Relaxed surfaces of KAgTa2Si4O14 (Pc)

Miller indices refer to the conventional cell with roughly a = 7.9 Å, b = 8.8 Å, c = 8.8 Å, beta = 90.0°. A slab's termination, or an adsorbate's site, needn't be the most stable one. Unless it was free, the lattice is the bulk crystal's, which may come from another functional.

A (100) slab (4 Ag, 4 K, 56 O, 16 Si and 8 Ta atoms), relaxed in r2SCAN with the first 40 atoms held:
88
Lattice="8.7665 0 0 0 8.7871 0 0 0 29.5934" pbc="T T F"
O 0.63 0.275 11.994
O 1.864 2.864 12
O 6.247 5.923 12
O 5.013 8.512 11.994
Ta 0.025 2.151 12.109
Ta 4.408 6.636 12.109
O 6.921 1.499 12.226
O 4.422 2.293 12.222
O 8.018 3.989 12.246
O 3.635 4.798 12.246
O 0.039 6.494 12.222
O 2.538 7.288 12.226
K 2.804 0.683 13.959
O 0.18 2.064 13.95
Ag 6.155 3.683 13.958
Ag 1.772 5.104 13.958
O 4.563 6.723 13.95
K 7.187 8.104 13.959
O 4.436 2.297 15.648
O 8.033 3.98 15.635
O 3.649 4.807 15.635
O 0.052 6.49 15.648
O 6.938 1.502 15.658
O 2.555 7.285 15.658
O 0.64 0.276 15.875
O 1.872 2.863 15.859
O 6.256 5.924 15.859
O 5.023 8.511 15.875
Ta 0.023 2.154 16.003
Ta 4.406 6.633 16.003
Si 5.493 1.203 16.281
Si 3.342 3.363 16.272
Si 7.725 5.424 16.272
Si 1.11 7.584 16.281
O 5.514 1.404 17.864
O 8.698 2.219 17.864
O 3.53 3.41 17.862
O 7.913 5.377 17.862
O 4.314 6.569 17.864
O 1.131 7.383 17.864
O 7.013 1.509 7.832
O 4.413 2.215 7.801
O 8.12 3.974 7.824
O 3.737 4.813 7.824
O 0.03 6.572 7.801
O 2.63 7.278 7.832
O 0.711 0.379 8.004
O 1.835 2.876 7.996
O 6.218 5.911 7.996
O 5.094 8.408 8.004
Si 5.519 1.148 8.333
Ta 0.022 2.192 8.283
Si 3.352 3.328 8.334
Si 7.735 5.459 8.334
Ta 4.405 6.595 8.283
Si 1.136 7.64 8.333
O 5.537 1.33 9.964
O 3.494 3.39 9.971
O 7.877 5.397 9.971
O 1.154 7.457 9.964
O 8.676 2.243 10.098
O 4.293 6.544 10.098
Si 5.485 1.201 11.54
Si 3.335 3.359 11.548
Si 7.719 5.428 11.548
Si 1.102 7.586 11.54
Si 5.404 1.232 19.444
Si 3.248 3.361 19.402
Si 7.632 5.426 19.402
Si 1.021 7.555 19.444
O 1.835 2.695 19.714
O 6.219 6.092 19.714
O 0.434 0.189 19.927
Ta 8.663 2.107 19.927
Ta 4.28 6.68 19.927
O 4.817 8.598 19.927
O 4.421 2.402 20.099
O 7.768 3.966 20.072
O 3.384 4.821 20.072
O 0.037 6.385 20.099
O 6.829 1.424 20.161
O 2.446 7.363 20.161
Ag 5.642 4.311 21.389
Ag 1.258 4.476 21.389
K 2.615 0.813 21.584
K 6.998 7.974 21.584
O 0.317 2.319 21.715
O 4.701 6.468 21.715
